Relaxed surfaces of Te3Zr3As (P3m1)

Miller indices refer to the conventional cell with roughly a = 3.9 Å, c = 13.6 Å. A slab's termination, or an adsorbate's site, needn't be the most stable one. Unless it was free, the lattice is the bulk crystal's, which may come from another functional.

A (11-20) slab with Te10Zr4 beyond the crystal's formula (As4Te22Zr16), relaxed in r2SCAN+rVV10:
42
Lattice="6.7466 0 0 0 13.7636 0 0 0 28.6331" pbc="T T F"
Te 4.589 9.974 7.037
Te 2.056 6.974 7.067
Zr 6.744 8.523 7.879
Zr 3.353 8.524 9.133
Te 5.5 6.573 9.441
Te 1.149 10.41 9.507
Te 4.241 0.34 9.585
Te 6.621 0.234 11.108
Te 4.377 10.286 11.25
Te 2.202 6.699 11.317
As 4.477 3.41 11.369
Zr 6.66 8.547 11.434
Zr 2.521 1.693 11.507
Zr 6.525 4.955 11.676
As 1.136 3.303 13.226
Zr 3.22 8.741 13.346
Te 0.978 10.504 13.302
Zr 5.645 1.929 13.399
Zr 3.326 4.769 13.422
Te 3.428 13.704 13.424
Te 5.469 6.809 13.466
Zr 2.272 1.929 15.234
Zr 6.699 4.769 15.211
Te 2.096 6.809 15.167
Te 0.054 13.704 15.209
Zr 6.594 8.741 15.287
Te 4.351 10.504 15.331
As 4.509 3.303 15.408
Zr 3.151 4.955 16.957
Zr 5.894 1.693 17.126
Zr 3.287 8.547 17.2
As 1.104 3.41 17.264
Te 5.576 6.699 17.316
Te 1.004 10.286 17.383
Te 3.248 0.234 17.525
Te 0.868 0.34 19.048
Te 4.522 10.41 19.127
Te 2.126 6.573 19.192
Zr 6.726 8.524 19.5
Zr 3.371 8.523 20.754
Te 5.429 6.974 21.567
Te 1.215 9.974 21.596

A (11-20) slab with As2Te2Zr2 beyond the crystal's formula (As7Te17Zr17), relaxed in r2SCAN+rVV10:
41
Lattice="6.7466 0 0 0 13.7636 0 0 0 26.6855" pbc="T T F"
Te 0.01 0.549 6.96
As 4.278 3.456 7.501
Zr 2.258 1.875 7.87
Te 1.242 9.852 9.052
Zr 5.656 1.831 9.251
Te 5.578 6.748 9.316
As 1.075 3.49 9.454
Te 3.403 13.703 9.452
Zr 3.47 4.715 9.592
Zr 3.467 8.595 10.009
Te 6.701 13.747 11.291
As 4.512 3.197 11.383
Zr 6.659 4.772 11.449
Zr 0.114 8.653 11.391
Zr 2.184 1.807 11.478
Te 2.203 6.617 11.5
Te 4.647 10.536 11.491
Zr 5.65 1.746 13.343
As 1.067 3.297 13.343
Zr 3.348 4.659 13.343
Te 5.586 6.775 13.343
Zr 3.253 8.629 13.343
Te 1.087 10.523 13.343
Te 3.345 13.692 13.343
Zr 2.184 1.807 15.207
Zr 6.659 4.772 15.237
Te 2.203 6.617 15.185
Te 4.647 10.536 15.194
As 4.512 3.197 15.302
Zr 0.114 8.653 15.295
Te 6.701 13.747 15.395
Zr 3.467 8.595 16.676
Zr 3.47 4.715 17.094
As 1.075 3.49 17.232
Te 3.403 13.703 17.234
Zr 5.656 1.831 17.434
Te 5.578 6.748 17.369
Te 1.242 9.852 17.634
Zr 2.258 1.875 18.815
As 4.278 3.456 19.185
Te 0.01 0.549 19.725
